Relaxed surfaces of Pd4MnH (C222)

Miller indices refer to the conventional cell with roughly a = 4.0 Å, b = 19.9 Å, c = 4.0 Å. A slab's termination, or an adsorbate's site, needn't be the most stable one. Unless it was free, the lattice is the bulk crystal's, which may come from another functional.

A (010) slab (4 H, 4 Mn and 16 Pd atoms, net moment 20.1 μB), relaxed in r2SCAN:
24
Lattice="3.9538 0 0 0 3.9597 0 0 0 34.2473" pbc="T T F"
H 1.979 0.08 8.113
Pd 0.002 0.08 8.303
Pd 1.979 2.06 8.304
Pd 1.979 0.08 10.224
Mn 0.002 2.06 10.208
Pd 0.002 0.08 12.145
Pd 1.979 2.06 12.141
Mn 0.001 2.06 14.038
Pd 1.978 0.08 14.052
Pd 0.001 0.08 15.985
Pd 1.978 2.06 15.983
H 2.934 1.07 17.124
H 1.019 3.049 17.124
Pd 1.976 0.08 18.264
Pd 3.953 2.06 18.263
Mn 3.953 0.08 20.209
Pd 1.976 2.06 20.195
Pd 1.975 0.08 22.106
Pd 3.952 2.06 22.103
Mn 3.952 0.08 24.04
Pd 1.975 2.06 24.023
Pd 1.975 0.08 25.944
Pd 3.952 2.06 25.945
H 1.974 2.059 26.134

A (010) slab (4 H, 4 Mn and 16 Pd atoms, net moment 20 μB), relaxed in r2SCAN with the first 12 atoms held:
24
Lattice="3.9538 0 0 0 3.9597 0 0 0 33.1078" pbc="T T F"
Pd 1.977 0 12.132
Pd 0 1.98 12.132
Mn 0 0 14.031
Pd 1.977 1.98 14.05
Pd 1.977 0 15.984
Pd 0 1.98 15.984
H 1.019 0.99 17.124
H 2.935 2.97 17.124
Pd 0 0 18.264
Pd 1.977 1.98 18.263
Pd 1.977 0 20.197
Mn 0 1.98 20.216
H 2.811 1.143 7.348
H 1.143 2.816 7.348
Pd 1.977 0 8.281
Pd 0 1.98 8.279
Mn 0 0 10.224
Pd 1.977 1.98 10.206
Pd 0 0 22.11
Pd 1.977 1.98 22.114
Pd 1.977 0 24.012
Mn 0 1.98 24.045
Pd 0 0 25.886
Pd 1.977 1.98 25.885

A (151) slab (10 H, 10 Mn and 40 Pd atoms, net moment 49.9 μB), relaxed in r2SCAN with the first 18 atoms held:
60
Lattice="5.5957 0 0 1.4094 12.1901 0 0 0 24.1175" pbc="T T F"
Pd 2.806 8.232 10.103
Pd 5.604 8.233 10.103
Mn 1.409 10.635 10.078
Pd 4.207 10.619 10.067
H 1.382 5.706 11.723
H 4.222 5.681 11.758
Pd 1.401 3.957 12.232
Pd 4.199 3.958 12.232
Pd 2.798 1.571 12.268
Mn 5.596 1.555 12.257
Pd 2.806 11.387 12.313
Pd 5.604 11.387 12.313
Pd 2.802 6.627 12.395
Pd 5.6 6.627 12.394
Pd 1.405 9.014 12.358
Mn 4.203 9.029 12.369
H 1.42 4.076 14.049
H 4.175 4.101 14.014
H 1.393 8.988 6.97
H 4.213 8.96 7.089
Pd 1.391 7.239 7.613
Pd 4.181 7.223 7.616
Pd 2.782 4.789 7.714
Pd 1.401 2.4 7.765
Pd 4.178 2.405 7.771
Mn 5.592 4.796 7.794
Pd 2.792 9.805 7.779
Pd 5.612 9.802 7.779
Pd 6.997 12.174 7.821
Mn 4.201 12.183 7.874
H 1.426 7.319 9.346
H 4.202 7.349 9.334
Pd 1.408 5.617 9.944
Pd 4.189 5.61 9.942
Pd 1.392 0.812 10.039
Pd 4.199 0.812 10.04
Mn 2.796 3.189 9.952
Pd 5.598 3.202 9.99
Pd 1.39 2.368 14.546
Pd 4.192 2.366 14.548
Pd 4.199 7.414 14.633
Pd 2.81 9.799 14.584
Pd 5.601 9.799 14.585
Pd 1.413 12.187 14.565
Mn 4.21 12.181 14.567
Pd 2.798 5.015 14.658
Pd 5.594 5.015 14.667
Mn 1.403 7.423 14.671
Pd 1.412 0.797 16.822
Pd 4.185 0.795 16.82
Mn 4.2 5.767 16.833
Mn 1.409 10.61 16.75
Pd 4.208 10.619 16.801
Pd 2.808 3.306 16.853
Pd 5.598 3.304 16.86
Pd 1.413 5.79 16.887
Pd 2.793 8.203 16.86
Pd 5.619 8.2 16.854
H 1.41 2.483 17.595
H 4.199 2.483 17.588
